Relaxed surfaces of Zn2Sn2As3P (C2)

Miller indices refer to the conventional cell with roughly a = 13.1 Å, b = 5.9 Å, c = 5.9 Å, beta = 116.4°. A slab's termination, or an adsorbate's site, needn't be the most stable one. Unless it was free, the lattice is the bulk crystal's, which may come from another functional.

A (311) slab (15 As, 5 P, 10 Sn and 10 Zn atoms), relaxed in r2SCAN+rVV10 with the first 16 atoms held:
40
Lattice="8.1789 0 0 -4.0651 10.03 0 0 0 25.0343" pbc="T T F"
As 5.199 2.367 10.667
Zn 1.082 4.988 10.684
Sn 5.066 4.967 10.722
As 0.89 2.548 10.793
Sn 3.041 1.589 11.902
P -1.094 9.085 11.874
Zn 7.126 1.65 11.999
As 3.164 9.222 11.972
As 1.122 5.701 13.034
Zn -2.995 8.322 13.051
Sn 0.989 8.301 13.089
As 4.991 5.882 13.16
P 7.072 2.389 14.242
As 3.151 2.526 14.339
Sn -1.036 4.924 14.27
Zn 3.049 4.985 14.366
As 3.086 2.36 6.832
P 7.135 2.301 7.05
Sn 6.241 4.561 7.419
Zn 3.407 4.457 7.779
As -2.936 9.042 8.064
Zn 5.093 1.712 8.155
Sn 1.055 1.64 8.312
As 0.881 9.402 8.751
Sn 3.165 8.403 9.446
As -0.927 5.849 9.542
P 2.976 5.838 9.566
Zn -1.156 8.33 9.595
As -3.291 9.049 15.395
Sn 0.923 1.629 15.517
Zn 5.211 1.656 15.477
As 1.02 9.207 15.564
Zn -1.138 8.342 16.039
P 2.948 5.624 16.671
As -0.96 5.995 16.707
Sn 3.003 8.291 17.19
Zn 0.945 4.57 17.292
Sn 5.13 4.551 17.306
As 5.956 2.208 17.911
As 0.242 2.371 17.988

A (51-2) slab (15 As, 5 P, 10 Sn and 10 Zn atoms), relaxed in r2SCAN+rVV10 with the first 15 atoms held:
40
Lattice="7.1016 0 0 2.3756 12.7235 0 0 0 24.7479" pbc="T T F"
Zn 5.26 10.25 10.424
As 6.466 8.14 10.775
Zn 8.945 12.145 10.929
P 3.02 10.11 11.161
Sn 2.987 1.484 11.438
As 6.598 11.921 11.617
Sn 6.538 3.475 12.011
As 0.554 1.133 12.323
Zn 2.898 5.418 12.573
As 4.104 3.308 12.924
Zn 6.583 7.313 13.078
P 7.76 5.278 13.31
Sn 3.001 9.376 13.587
As 4.236 7.089 13.766
Sn 6.552 11.366 14.16
Sn 1.682 0.459 7.267
As 2.922 9.205 7.436
Sn 7.777 10.664 7.758
As 4.83 10.65 8.016
As 6.446 0.219 8.565
Zn 5.156 2.224 8.793
Sn 5.368 6.539 8.895
P 2.865 2.097 8.981
Zn 1.788 4.142 9.282
As 6.48 4.136 9.454
Sn 1.853 8.301 9.865
As 3.057 5.99 10.161
As 7.674 9.005 14.487
Zn 0.232 0.579 14.82
As 4.076 11.241 15.049
Zn 4.292 2.3 15.223
As 1.86 2.221 15.447
P 5.26 0.238 15.704
Sn 7.691 4.479 15.73
Sn 4.178 6.359 16.322
Zn 7.381 7.872 16.647
As 5.301 4.019 16.666
Zn 4.673 9.657 16.669
As 1.785 6.118 17.37
P 5.399 7.959 17.864

A (30-1) slab (18 As, 6 P, 12 Sn and 12 Zn atoms), relaxed in r2SCAN+rVV10:
48
Lattice="5.7919 0 0 0 16.3778 0 0 0 24.738" pbc="T T F"
As 4.426 3.951 6.946
As 4.42 8.113 7.035
As 4.361 12.325 7.01
P 4.308 16.334 7.035
Zn 3.245 1.926 7.649
Sn 3.135 5.953 7.712
Sn 3.103 10.208 7.747
Zn 3.191 14.412 7.653
As 1.308 2.143 9.137
Zn 5.612 4.11 9.142
Sn 5.591 16.376 9.147
Zn 5.701 8.04 9.218
P 1.203 6.068 9.32
Sn 5.639 12.307 9.313
As 1.449 14.341 9.325
As 1.245 10.09 9.496
As 4.193 8.252 11.179
Sn 2.713 1.996 11.345
As 4.344 4.057 11.291
P 4.106 12.267 11.347
Sn 2.718 6.103 11.383
Zn 2.821 10.288 11.419
Zn 2.805 14.254 11.384
As 4.238 16.256 11.41
Zn 5.717 4.009 13.319
As 1.342 14.419 13.328
Zn 5.701 0.044 13.354
P 1.21 2.031 13.391
Sn 5.614 8.195 13.355
As 1.448 10.24 13.447
Sn 5.609 12.302 13.393
As 1.297 6.045 13.559
As 4.14 4.207 15.242
Sn 2.743 1.99 15.425
P 4.099 8.23 15.418
As 4.345 16.334 15.413
Zn 2.805 6.258 15.52
Zn 2.716 10.187 15.596
As 4.204 12.154 15.601
Sn 2.696 14.299 15.591
Sn 0.207 4.09 16.992
Sn 0.24 8.344 17.026
Zn 0.349 12.371 17.089
Zn 0.296 16.264 17.085
As 1.466 1.973 17.728
As 1.524 6.185 17.703
P 1.412 14.341 17.704
As 1.53 10.346 17.792

A (221) slab (15 As, 5 P, 10 Sn and 10 Zn atoms), relaxed in r2SCAN+rVV10 with the first 15 atoms held:
40
Lattice="7.1015 0 0 2.3338 12.7079 0 0 0 24.6983" pbc="T T F"
Sn 1.692 3.628 10.559
As 8.851 12.099 10.954
Sn 5.273 1.684 11.103
As 5.31 10.332 11.444
Zn 4.058 12.424 11.742
P 1.66 8.28 11.853
Zn 7.647 10.337 12.179
As 5.189 6.127 12.404
Sn 4.04 8.445 12.711
As 1.764 4.208 13.106
Sn 7.621 6.501 13.255
As 5.324 2.441 13.595
Zn 4.072 4.533 13.893
P 1.674 0.389 14.005
Zn 0.56 2.446 14.331
As 0.534 0.325 6.753
P 6.389 11.145 7.467
As 2.775 9.042 8.013
Zn 2.582 0.139 8.052
Zn 6.926 2.059 8.08
Sn 8.742 11.376 8.399
As 2.773 5.299 8.94
Sn 5.177 9.501 8.932
As 6.468 7.262 9.302
Zn 1.785 7.449 9.614
P 6.372 3.495 9.742
Zn 4.962 5.476 9.9
As 2.841 1.289 10.216
As 7.7 10.983 14.573
Sn 4.088 0.533 14.839
As 3.98 9.133 15.264
Zn 6.377 9.188 15.456
As 7.492 7.078 15.817
Sn 2.913 11.563 15.844
Zn 2.777 7.168 15.986
P 3.944 5.2 16.18
As 7.003 2.87 16.7
Sn 2.833 3.036 16.95
As 4.996 1.486 17.275
Sn 6.184 5.36 17.488

A (31-1) slab (12 As, 4 P, 8 Sn and 8 Zn atoms), relaxed in r2SCAN+rVV10 with the first 16 atoms held:
32
Lattice="7.1016 0 0 0.0138 8.1788 0 0 0 25.2645" pbc="T T F"
Sn 2.987 1.067 10.483
Sn 6.538 3.138 10.513
Zn 2.898 5.161 10.545
Zn 6.583 7.122 10.534
P 0.658 5.219 11.292
As 4.236 7.086 11.256
As 0.554 0.961 11.43
As 4.104 3.217 11.438
Sn 0.639 5.149 13.827
Zn 0.536 1.064 13.888
Zn 4.221 3.024 13.878
Sn 4.19 7.219 13.856
P 5.398 1.121 14.636
As 1.874 2.989 14.6
As 5.308 5.042 14.773
As 1.756 7.298 14.781
Sn 1.823 7.327 6.705
Sn 5.327 5.231 6.967
Zn 1.914 3.183 7.748
Zn 5.303 1.035 7.774
As 6.587 3.085 7.888
P 2.994 1.137 7.965
As 2.951 5.296 8.078
As 6.615 7.233 8.071
As 6.08 6.06 17.003
Sn 5.077 0.44 17.059
Zn 1.574 6.273 17.113
Sn 1.461 2.666 17.229
As 2.549 0.324 17.762
Zn 4.738 4.16 17.876
P 2.54 4.589 18.345
As 6.243 2.314 18.447

A (31-1) slab (12 As, 4 P, 8 Sn and 8 Zn atoms), relaxed in r2SCAN+rVV10 with the first 16 atoms held:
32
Lattice="7.1016 0 0 0.0138 8.1788 0 0 0 25.2645" pbc="T T F"
Sn 2.987 1.067 10.483
Sn 6.538 3.138 10.513
Zn 2.898 5.161 10.545
Zn 6.583 7.122 10.534
P 0.658 5.219 11.292
As 4.236 7.086 11.256
As 0.554 0.961 11.43
As 4.104 3.217 11.438
Sn 0.639 5.149 13.827
Zn 0.536 1.064 13.888
Zn 4.221 3.024 13.878
Sn 4.19 7.219 13.856
P 5.398 1.121 14.636
As 1.874 2.989 14.6
As 5.308 5.042 14.773
As 1.756 7.298 14.781
Sn 1.826 7.337 6.688
Sn 5.335 5.249 7.006
Zn 1.921 3.188 7.74
Zn 5.299 1.05 7.767
As 6.594 3.09 7.885
P 2.994 1.141 7.963
As 2.946 5.306 8.071
As 6.628 7.261 8.073
As 6.102 6.078 17
Sn 5.076 0.455 17.073
Zn 1.622 6.347 17.105
Sn 1.486 2.671 17.242
As 2.584 0.364 17.889
Zn 4.773 4.187 17.889
P 2.565 4.626 18.307
As 6.26 2.328 18.448

A (110) slab (18 As, 6 P, 12 Sn and 12 Zn atoms), relaxed in r2SCAN+rVV10 with the first 22 atoms held:
48
Lattice="7.1015 0 0 -2.4058 10.5519 0 0 0 29.8287" pbc="T T F"
Zn -0.637 5.089 11.742
Zn 1.71 10.365 11.742
As 0.614 3.058 12.323
As 2.962 8.334 12.323
Zn 2.952 3.362 12.992
Zn -1.802 8.638 12.992
P 4.066 1.351 13.534
P -0.688 6.627 13.534
Sn 6.446 1.852 14.25
Sn 1.692 7.128 14.25
As 2.841 4.886 14.915
As -1.913 10.162 14.915
Sn 2.926 0.298 15.539
Sn 5.273 5.574 15.539
As -0.584 3.42 16.338
As 1.764 8.696 16.338
Zn 1.724 4.038 16.925
Zn 4.072 9.314 16.925
As 2.976 2.007 17.506
As 5.324 7.283 17.506
Zn 5.313 2.311 18.175
Zn 0.56 7.587 18.175
As 0.159 10.371 7.311
P 3.786 7.746 8.181
Zn 2.398 9.678 8.307
Zn 0.706 3.863 8.435
P 2.14 1.933 8.5
Sn 4.564 3.164 8.801
Sn -0.941 8.426 8.885
As 0.401 6.017 9.601
As 5.334 0.864 9.872
Sn 2.914 6.65 10.293
Sn 0.705 1.194 10.519
As 4.119 4.463 11.096
As -0.525 9.57 11.211
P 6.48 0.301 18.67
P 1.553 5.529 18.722
Sn 3.869 6.17 19.402
Sn 1.689 0.885 19.489
As 5.186 3.996 19.928
As 0.672 9.246 20.157
Sn 3.223 9.842 20.808
Sn 0.367 4.933 20.939
Zn -0.661 7.599 21.305
As 1.303 2.358 21.697
Zn 4.905 2.542 21.737
As 4.053 7.483 21.657
As 6.486 1.069 22.696

A (100) slab with N added as an adsorbate (12 As, 1 N, 4 P, 8 Sn and 8 Zn atoms, net moment 1 μB), relaxed in RPBE with the first 22 atoms held:
33
Lattice="5.9506 0 0 0 11.8729 0 0 0 26.1966" pbc="T T F"
As 5.047 9.498 5.839
As 0.868 11.321 5.828
Sn 2.936 10.387 7.348
Sn 2.248 5.037 7.446
Zn 0.335 1.039 7.646
Zn 5.643 7.945 7.659
P 1.431 2.916 8.749
As 4.528 5.92 8.72
P 1.5 8.867 8.931
As 4.474 0.015 8.977
Zn 0.005 4.337 10.172
Zn 0.071 10.319 10.298
Sn 2.944 1.605 10.405
Sn 2.989 7.396 10.395
As 1.485 5.681 11.807
As 1.513 11.755 11.837
As 4.46 3.233 11.889
As 4.488 9.032 11.859
Sn 0.014 1.518 13.302
Sn 5.919 7.308 13.292
Zn 3.046 10.467 13.399
Zn 2.981 4.576 13.524
P 4.455 0.036 14.747
As 1.466 8.957 14.682
N 5.382 6.13 14.939
As 1.531 2.947 14.973
P 3.854 5.656 15.497
Zn 2.657 0.962 16.008
Zn 2.971 7.875 16.294
Sn 5.852 10.405 16.357
Sn 0.258 4.887 16.578
As 2.013 11.328 17.862
As 3.782 9.519 17.957

A (001) slab (9 As, 3 P, 6 Sn and 6 Zn atoms), relaxed in r2SCAN+rVV10 with the first 10 atoms held:
24
Lattice="5.7919 0 0 -2.8959 6.4842 0 0 0 29.07" pbc="T T F"
Zn -0.005 0.648 11.589
As 4.433 2.571 12.311
Zn -0.005 4.495 13.033
As -1.501 6.386 13.464
Sn 2.82 1.929 14.263
P 1.3 3.857 14.896
Sn 2.82 5.785 15.529
As 4.291 1.328 16.328
Zn -0.005 3.219 16.759
As -1.359 5.143 17.481
As 2.003 5.641 7.128
As 3.876 4.142 8.032
Zn -0.093 1.134 8.149
Sn 0.018 5.769 9.001
P 1.474 1.312 9.772
Sn 2.88 3.354 10.355
As 1.343 5.254 11.176
Zn 2.811 0.659 18.201
As 1.259 2.465 18.717
Sn 2.81 4.424 19.429
P 4.307 0.037 19.933
Sn 0.111 1.794 21.098
Zn -0.151 5.387 21.081
As 4.065 3.778 21.644

A (101) slab (15 As, 5 P, 10 Sn and 10 Zn atoms), relaxed in r2SCAN+rVV10:
40
Lattice="5.7919 0 0 0 16.3774 0 0 0 22.6885" pbc="T T F"
As 4.301 4.121 6.922
As 4.129 0.034 6.972
As 4.262 8.108 7.011
P 4.207 12.306 7.135
Zn 5.364 2.045 7.593
Zn 5.493 6.066 7.702
Sn 5.45 14.418 7.714
Sn 5.454 10.27 7.772
As 1.533 1.87 9.064
Sn 2.964 4.067 9.111
Zn 3.021 12.293 9.243
P 1.402 6.077 9.288
Sn 2.913 8.089 9.273
As 1.665 14.335 9.347
Zn 3.129 16.359 9.279
As 1.561 10.326 9.479
Sn 0.082 1.977 11.234
Zn 0.055 6.05 11.226
As 4.527 8.145 11.344
As 4.355 12.18 11.319
P 4.328 16.333 11.344
As 4.355 4.109 11.369
Zn 0.055 10.239 11.462
Sn 0.082 14.312 11.454
As 1.561 5.963 13.209
As 1.665 1.954 13.341
Zn 3.021 3.996 13.446
Sn 2.913 8.2 13.415
P 1.402 10.212 13.4
Zn 3.129 16.308 13.41
Sn 2.964 12.223 13.578
As 1.533 14.419 13.624
Sn 5.454 6.019 14.916
Sn 5.45 1.871 14.975
Zn 5.493 10.223 14.987
Zn 5.364 14.245 15.096
P 4.207 3.983 15.553
As 4.262 8.181 15.678
As 4.129 16.255 15.716
As 4.301 12.169 15.767

A (10-1) slab (12 As, 4 P, 8 Sn and 8 Zn atoms), relaxed in r2SCAN+rVV10:
32
Lattice="5.7919 0 0 0 11.6118 0 0 0 25.8664" pbc="T T F"
Sn 1.936 0.314 6.911
Zn 2.858 7.33 8.215
P 4.41 5.75 8.37
As 1.224 9.002 8.399
As 3.9 0.562 8.732
As 2.058 2.264 8.684
Zn 3.134 4.44 9.869
Sn 5.659 7.262 9.956
Zn 0.259 1.473 10.177
Sn 2.778 10.237 10.161
As 4.432 2.91 11.323
As 1.559 5.747 11.322
As 4.324 8.765 11.649
P 1.262 11.564 11.657
Zn 2.845 7.211 12.807
Sn 2.918 1.422 12.903
Sn 0.022 4.384 12.963
Zn 5.741 10.206 13.06
P 4.158 5.854 14.21
As 1.428 8.653 14.217
As 4.455 0.059 14.545
As 1.536 2.896 14.543
Zn 3.155 4.333 15.689
Sn 5.674 7.18 15.706
Sn 2.763 10.155 15.91
Zn 0.238 1.365 15.997
As 1.004 5.243 17.135
As 4.954 3.541 17.182
P 1.514 0.056 17.496
As 4.12 8.415 17.468
Zn 5.754 10.087 17.652
Sn 4.832 5.492 18.955
